Relaxed surfaces of BaPt2O6 (P-31m)

Miller indices refer to the conventional cell with roughly a = 5.3 Å, c = 5.7 Å. A slab's termination, or an adsorbate's site, needn't be the most stable one. Unless it was free, the lattice is the bulk crystal's, which may come from another functional.

A (10-11) slab (6 Ba, 36 O and 12 Pt atoms), relaxed in r2SCAN:
54
Lattice="5.2731 0 0 0 14.6554 0 0 0 25.1673" pbc="T T F"
O 3.616 3.356 7.902
O 0.979 10.684 7.903
O 4.796 6.014 7.987
O 2.16 13.341 7.986
Pt 5.19 4.318 8.542
Pt 2.553 11.645 8.543
O 0.893 2.598 8.782
O 3.529 9.926 8.783
Ba 0.014 0.059 9.088
Ba 2.65 7.387 9.088
O 1.674 4.948 9.24
O 4.311 12.276 9.24
Pt 2.569 3.2 9.585
Pt 5.205 10.528 9.585
O 3.228 1.367 10.073
O 0.592 8.695 10.073
O 4.255 4.036 10.208
O 1.618 11.364 10.208
O 0.98 0.309 11.466
O 1.922 3.054 11.459
O 3.616 7.637 11.466
O 4.559 10.382 11.459
Pt 2.633 1.285 11.969
Pt 5.27 8.613 11.969
O 1.01 6.95 12.353
O 3.647 14.278 12.353
Ba 0 4.482 12.584
Ba 2.636 11.809 12.584
O 4.263 2.013 12.814
O 1.626 9.341 12.814
Pt 0.003 0.351 13.198
Pt 2.639 7.679 13.198
O 1.657 1.327 13.702
O 3.351 5.91 13.708
O 4.293 8.655 13.702
O 0.715 13.237 13.709
O 1.018 4.927 14.959
O 3.655 12.255 14.96
O 4.681 0.268 15.095
O 2.045 7.596 15.095
Pt 2.704 5.763 15.582
Pt 0.068 13.091 15.582
O 3.599 4.016 15.927
O 0.962 11.343 15.927
Ba 2.623 1.577 16.08
Ba 5.259 8.904 16.079
O 4.38 6.365 16.384
O 1.744 13.693 16.385
Pt 0.083 4.646 16.625
Pt 2.72 11.974 16.625
O 0.477 2.95 17.181
O 3.114 10.278 17.181
O 1.657 5.608 17.265
O 4.294 12.935 17.265

A (10-12) slab (10 Ba, 60 O and 20 Pt atoms), relaxed in r2SCAN:
90
Lattice="5.2731 0 0 0 21.5645 0 0 0 27.3468" pbc="T T F"
O 3.524 1.122 7.47
O 3.524 11.911 7.478
O 3.402 19.929 8.249
O 3.401 9.15 8.252
Pt 2.623 0.079 8.637
Pt 2.621 10.863 8.64
O 1.05 7.215 8.789
O 1.053 17.995 8.787
Ba 2.687 3.791 8.979
Ba 2.691 14.571 8.978
O 1.512 1.401 9.28
O 3.666 6.284 9.278
O 1.508 12.184 9.282
O 3.668 17.065 9.276
Pt 2.682 7.939 9.664
Pt 2.685 18.719 9.662
O 1.872 9.694 10.02
O 1.876 20.475 10.018
O 0.639 4.722 10.21
O 0.641 15.503 10.209
Pt 0.038 6.648 10.335
Pt 0.041 17.429 10.333
O 4.349 8.315 10.712
O 4.352 19.097 10.709
O 3.674 3.273 11.214
O 1.741 7.199 11.199
O 3.676 14.054 11.213
O 1.743 17.98 11.197
Ba 5.222 0.049 11.259
Ba 5.22 10.832 11.26
O 1.008 2.38 11.906
O 1.009 13.161 11.907
Pt 0.029 4.079 12.013
O 4.598 5.91 12.04
Pt 0.03 14.861 12.012
O 4.6 16.692 12.038
O 3.255 0.924 12.752
O 3.254 11.705 12.753
Pt 2.666 2.805 12.865
Pt 2.667 13.587 12.865
O 1.679 4.521 13.016
O 1.68 15.304 13.014
O 4.319 3.567 13.657
Ba 2.635 6.914 13.674
O 0.953 10.26 13.69
O 4.32 14.35 13.657
Ba 2.638 17.696 13.673
O 0.954 21.043 13.69
O 3.593 9.307 14.332
O 3.594 20.089 14.331
Pt 2.607 0.241 14.482
Pt 2.606 11.023 14.482
O 2.018 2.122 14.595
O 2.019 12.905 14.594
O 0.673 7.919 15.309
Pt 5.243 9.749 15.335
O 0.675 18.7 15.307
Pt 5.244 20.531 15.334
O 4.265 0.666 15.441
O 4.264 11.449 15.44
Ba 0.051 2.997 16.088
O 3.53 6.631 16.15
O 1.597 10.557 16.134
Ba 0.053 13.779 16.087
O 3.532 17.411 16.148
O 1.599 21.337 16.133
O 0.921 5.514 16.638
O 0.924 16.295 16.635
Pt 5.232 7.182 17.013
Pt 5.235 17.963 17.011
O 4.632 9.107 17.138
O 4.634 19.888 17.136
O 3.398 4.135 17.329
O 3.401 14.916 17.327
Pt 2.588 5.891 17.685
Pt 2.591 16.672 17.683
O 3.761 1.645 18.067
O 1.605 7.545 18.071
O 3.765 12.426 18.065
O 1.607 18.326 18.069
Ba 2.582 10.039 18.369
Ba 2.586 20.819 18.368
O 4.22 6.615 18.56
O 4.223 17.395 18.558
Pt 2.65 2.967 18.71
Pt 2.652 13.747 18.707
O 1.871 4.681 19.097
O 1.873 15.46 19.095
O 1.749 1.924 19.877
O 1.749 12.7 19.869

A (0001) slab (4 Ba, 24 O and 8 Pt atoms), relaxed in r2SCAN:
36
Lattice="5.2731 0 0 0 9.1332 0 0 0 27.2614" pbc="T T F"
Ba 0.028 0 8.35
O 3.215 0 9.581
O 0.993 1.758 9.645
O 0.993 7.375 9.645
O 3.65 2.843 9.686
O 0.658 4.567 9.718
O 3.65 6.291 9.686
Pt 2.636 1.544 10.741
Pt 2.636 7.589 10.741
Pt 0.002 3.067 10.77
Pt 0.002 6.066 10.77
O 1.936 0 11.765
O 4.29 1.686 11.817
O 4.29 7.447 11.817
O 1.651 2.831 11.861
O 4.657 4.567 11.904
O 1.651 6.302 11.861
Ba 0.012 0 13.629
Ba 2.624 4.567 13.635
O 3.252 0 15.36
O 0.984 1.736 15.404
O 3.619 2.88 15.447
O 3.619 6.253 15.447
O 0.984 7.398 15.404
O 0.701 4.567 15.5
Pt 2.634 1.5 16.495
Pt 0 3.023 16.524
Pt 0 6.11 16.524
Pt 2.634 7.633 16.495
O 1.978 0 17.546
O 4.259 1.724 17.578
O 1.643 2.808 17.62
O 1.643 6.325 17.62
O 4.259 7.41 17.578
O 4.693 4.567 17.684
Ba 2.608 4.567 18.915

A (20-23) slab (8 Ba, 48 O and 16 Pt atoms, net moment 3.6 μB), relaxed in r2SCAN:
72
Lattice="5.2731 0 0 2.6365 17.8619 0 0 0 26.9708" pbc="T T F"
O 6.083 11.569 7.44
O 3.654 17.725 7.933
O 2.152 2.475 8.488
O 6.075 8.884 8.516
Ba 5.225 14.25 8.578
Pt 2.583 0.717 8.73
Pt 5.229 10.612 8.723
O 6.192 16.844 8.665
O 4.084 11.998 9.198
O 3.715 7.025 9.314
O 4.342 1.249 9.479
Pt 2.592 17.329 9.56
O 3.246 15.442 9.722
Ba 5.377 3.678 9.88
O 1.075 6.174 9.899
Pt 5.342 7.856 10.076
O 1.633 0.203 10.328
O 4.516 9.624 10.255
Pt 2.695 6.623 10.919
O 6.241 14.188 10.854
O 3.239 4.689 11.07
O 1.737 8.342 11.07
Ba 2.557 10.912 11.262
O 7.181 16.881 11.375
Pt 2.608 15.043 11.572
O 4.393 7.262 11.694
O 3.586 13.343 11.656
O 0.984 3.418 12.306
O 4.24 15.59 12.544
O 5.895 12.021 12.62
Pt 5.251 13.883 12.551
O 1.968 6.144 12.697
Ba 2.598 0.154 12.851
Pt 2.638 4.318 12.946
O 3.632 2.612 13.099
O 6.892 14.74 13.255
O 3.654 10.651 13.716
O 4.278 4.917 13.871
Pt 5.272 3.211 14.025
Ba 5.312 7.375 14.12
O 0.668 1.385 14.273
O 6.306 9.801 14.427
Pt 5.296 11.508 14.42
O 4.651 13.37 14.351
O 1.653 4.111 14.664
O 3.517 0.267 15.276
O 6.96 12.048 15.315
Pt 2.665 10.348 15.399
O 3.365 8.51 15.596
Ba 2.716 14.479 15.709
O 4.671 2.84 15.9
O 3.536 17.049 15.9
Pt 5.215 0.906 16.052
O 4.305 11.203 16.116
O 6.277 7.326 16.643
O 6.03 15.767 16.716
Pt 5.204 17.535 16.895
O 1.561 1.355 17.072
Ba 2.533 3.852 17.091
O 2.027 9.95 17.249
Pt 2.681 8.062 17.41
O 3.567 6.28 17.492
O 4.194 0.504 17.656
O 6.462 13.393 17.773
Pt 5.327 6.812 18.241
Pt 5.317 14.779 18.248
O 4.354 8.547 18.306
Ba 5.322 11.141 18.393
O 5.758 5.054 18.483
O 4.471 16.507 18.455
O 1.619 7.666 19.038
O 4.463 13.822 19.531

A (2-1-11) slab (10 Ba, 60 O and 20 Pt atoms), relaxed in r2SCAN with the first 36 atoms held:
90
Lattice="9.1332 0 0 0 12.6162 0 0 0 27.7779" pbc="T T F"
Pt 1.522 3.705 11.654
Pt 7.611 3.705 11.654
Pt 3.044 10.013 11.654
Pt 6.089 10.013 11.654
O 0 2.988 12.692
O 1.726 5.376 12.69
O 7.407 5.376 12.69
O 4.567 9.296 12.692
O 2.841 11.684 12.69
O 6.292 11.684 12.69
Ba 4.567 1.102 12.851
Ba 0 7.41 12.851
O 2.841 3.136 13.013
O 6.292 3.136 13.013
O 4.567 5.524 13.011
O 1.726 9.444 13.013
O 7.407 9.444 13.013
O 0 11.832 13.011
Pt 3.044 4.807 14.049
Pt 6.089 4.807 14.049
Pt 1.522 11.115 14.049
Pt 7.611 11.115 14.049
O 1.726 0.17 15.086
O 7.407 0.17 15.086
O 4.567 4.09 15.087
O 2.841 6.478 15.086
O 6.292 6.478 15.086
O 0 10.398 15.087
Ba 0 2.204 15.247
Ba 4.567 8.512 15.247
O 4.567 0.318 15.406
O 1.726 4.238 15.408
O 7.407 4.238 15.408
O 0 6.626 15.406
O 2.841 10.546 15.408
O 6.292 10.546 15.408
O 1.805 3.283 8.063
O 7.328 3.283 8.063
O 2.762 9.591 8.063
O 6.371 9.591 8.063
O 4.567 3.159 8.188
Ba 0 5.258 8.2
O 0 9.467 8.188
Ba 4.567 11.566 8.2
O 2.834 0.817 8.54
O 6.3 0.817 8.54
O 1.733 7.125 8.54
O 7.4 7.125 8.54
Pt 3.019 2.534 9.238
Pt 6.114 2.534 9.238
Pt 1.547 8.842 9.239
Pt 7.586 8.842 9.239
O 4.567 1.916 10.344
O 2.911 4.218 10.333
O 6.222 4.218 10.333
O 0 8.225 10.344
O 1.655 10.526 10.333
O 7.478 10.526 10.333
Ba 4.567 6.274 10.419
Ba 0 12.583 10.419
O 1.699 2.021 10.637
O 7.434 2.021 10.637
O 0 4.393 10.591
O 2.867 8.33 10.637
O 6.266 8.33 10.637
O 4.567 10.701 10.591
Pt 1.501 5.896 16.443
Pt 7.632 5.896 16.443
Pt 3.066 12.204 16.443
Pt 6.067 12.204 16.443
O 2.802 1.283 17.525
O 6.332 1.283 17.525
Ba 4.567 3.341 17.537
O 0 5.224 17.474
O 1.765 7.591 17.525
O 7.368 7.591 17.525
Ba 0 9.649 17.537
O 4.567 11.532 17.474
O 2.705 5.272 17.851
O 6.429 5.272 17.851
O 1.862 11.58 17.851
O 7.271 11.58 17.851
Pt 1.215 0.713 18.455
Pt 7.918 0.713 18.455
Pt 3.352 7.021 18.455
Pt 5.782 7.021 18.455
O 0 2.277 18.626
O 4.567 8.586 18.626
O 4.567 6.208 19.707
O 0 12.516 19.707

A (20-21) slab (6 Ba, 36 O and 12 Pt atoms, net moment 2 μB), relaxed in r2SCAN with the first 21 atoms held:
54
Lattice="5.2731 0 0 2.6365 12.3377 0 0 0 29.0448" pbc="T T F"
O 1.993 8.994 12.142
Pt 5.273 1.535 12.448
O 1.64 2.618 12.66
Ba 5.273 10.647 12.801
O 6.269 6.339 12.942
Pt 2.637 7.422 13.155
O 3.28 12.301 13.46
O 4.277 8.355 13.745
O 3.633 5.926 13.978
O 4.629 1.98 14.263
Pt 5.273 6.859 14.569
O 6.913 7.942 14.781
Ba 2.637 3.633 14.922
O 6.269 11.662 15.063
Pt 5.273 0.408 15.276
O 5.917 5.287 15.581
O 1.64 1.341 15.867
O 3.633 11.25 16.099
O 4.629 7.303 16.385
Pt 5.273 12.182 16.69
O 4.277 0.928 16.902
O 4.778 10.718 7.907
O 3.594 8.159 8.644
Ba 2.675 12.252 8.763
Pt 5.173 9.258 8.954
O 3.255 1.412 9.333
O 6.922 10.086 9.458
O 6.162 7.703 9.739
O 2.028 3.708 10.196
Pt 2.562 8.529 10.308
O 4.249 9.534 10.632
O 0.992 1.043 10.789
Ba 5.285 5.363 10.811
Pt 2.639 2.129 10.954
O 3.248 6.946 11.321
O 4.302 3.022 11.534
O 3.59 0.645 11.908
O 3.609 4.714 17.091
Ba 2.635 8.916 17.059
Pt 5.283 5.724 17.413
O 5.994 10.664 17.741
O 1.691 6.538 17.976
O 0.901 4.179 18.292
O 1.895 0.288 18.474
Pt 2.66 4.988 18.745
Ba 5.226 1.932 19.15
O 4.238 6.085 19.062
O 3.823 9.706 19.431
Pt 5.241 11.101 19.531
O 3.065 3.514 19.754
O 6.305 9.642 20.287
O 6.645 12.201 20.432
Pt 2.597 10.702 20.551
O 4.147 11.713 21.033

A (10-10) slab (6 Ba, 36 O and 12 Pt atoms), relaxed in r2SCAN:
54
Lattice="5.2731 0 0 0 11.4614 0 0 0 29.4998" pbc="T T F"
O 2.176 4.101 7.906
O 3.098 7.35 7.91
Ba 0.005 5.729 8.017
Pt 2.546 3.134 9.43
Pt 2.73 8.322 9.431
O 0.962 2.006 9.504
O 4.314 9.451 9.501
O 4.297 4.081 9.603
O 0.979 7.376 9.608
O 3.525 1.947 10.69
O 1.751 9.514 10.687
Pt 5.205 2.91 10.939
O 1.616 3.962 10.905
O 3.659 7.501 10.911
Pt 0.07 8.552 10.94
Ba 2.636 -0.001 12.402
O 0.602 1.769 12.437
O 4.674 9.696 12.436
O 4.562 3.946 12.5
O 0.714 7.518 12.501
Ba 2.636 5.73 12.647
Pt 5.266 2.857 13.982
Pt 0.008 8.606 13.983
O 3.62 1.778 14.179
O 1.614 3.952 14.216
O 3.659 7.51 14.215
O 1.654 9.685 14.18
O 1.022 1.779 15.284
O 4.29 3.953 15.321
O 0.983 7.508 15.32
O 4.25 9.682 15.285
Pt 2.644 2.874 15.517
Pt 2.629 8.586 15.517
Ba 0.001 0.001 16.853
O 3.347 1.785 17
O 1.923 9.674 16.999
O 2.035 3.962 17.063
Ba 0.001 5.731 17.098
O 3.235 7.497 17.064
O 1.021 1.768 18.595
Pt 2.704 2.821 18.56
Pt 2.566 8.64 18.56
O 4.251 9.691 18.588
O 4.385 3.783 18.81
O 0.886 7.679 18.813
O 3.612 1.649 19.897
O 1.658 9.817 19.892
O 1.675 3.725 19.996
O 3.596 7.741 19.999
Pt 0.091 2.597 20.07
Pt 5.18 8.87 20.069
Ba 2.631 0.002 21.483
O 0.46 1.63 21.594
O 4.811 9.842 21.59

A (4-2-21) slab (8 Ba, 48 O and 16 Pt atoms, net moment 1.5 μB), relaxed in r2SCAN with the first 31 atoms held:
72
Lattice="9.1332 0 0 -4.5666 11.7608 0 0 0 26.8779" pbc="T T F"
O 2.841 2.549 11.613
O 6.292 2.549 11.613
Pt -3.044 9.559 11.684
Pt 3.044 9.559 11.684
O -1.726 4.809 11.754
O 1.726 4.809 11.754
O 4.567 4.888 12.098
Ba 0 6.767 12.326
O 4.567 8.646 12.554
O -1.726 8.725 12.898
O 1.726 8.725 12.898
Pt 3.044 3.975 12.968
Pt 6.089 3.975 12.968
O -2.841 10.985 13.039
O 2.841 10.985 13.039
O 0 11.064 13.382
Ba 0 1.182 13.611
O 4.567 3.061 13.839
O 1.726 3.14 14.183
O 7.407 3.14 14.183
O 2.841 5.4 14.324
O 6.292 5.4 14.324
Pt -1.522 10.15 14.253
Pt 1.522 10.15 14.253
O 0 5.479 14.667
Ba 4.567 7.358 14.895
O 0 9.237 15.124
Pt -1.522 4.566 15.538
Pt 1.522 4.566 15.538
O -2.841 9.316 15.467
O 2.841 9.316 15.467
O -2.748 9.756 7.848
O 2.748 9.756 7.848
O 0 9.77 8.008
Ba 4.567 11.706 8.577
Pt -1.526 9.142 9.056
Pt 1.526 9.142 9.056
O 1.646 1.799 9.337
O 7.487 1.799 9.337
O 2.776 4.295 9.339
O 6.357 4.295 9.339
O 0 4.201 9.457
Ba 4.567 6.223 9.955
O 0 8.304 9.991
O -2.828 8.195 10.234
O 2.828 8.195 10.234
Pt 1.539 3.362 10.352
Pt 7.594 3.362 10.352
O -1.688 10.423 10.527
O 1.688 10.423 10.527
O 4.567 10.464 10.773
Ba 4.567 0.668 11.097
O 0 2.599 11.365
O -1.717 11.539 15.69
O 1.717 11.539 15.69
O 4.567 11.447 15.917
Ba 4.567 1.806 16.067
O 0 3.702 16.409
O 2.73 3.698 16.813
O 6.403 3.698 16.813
O -1.763 6.043 16.905
O 1.763 6.043 16.905
Pt -3.041 10.649 16.892
Pt 3.041 10.649 16.892
Ba 0 8.077 17.356
Pt 3.352 5.327 17.722
Pt 5.781 5.327 17.722
O 4.567 10.152 17.991
O 4.567 6.861 18.111
O -1.8 10.013 18.078
O 1.8 10.013 18.078
O 4.567 4.343 18.842
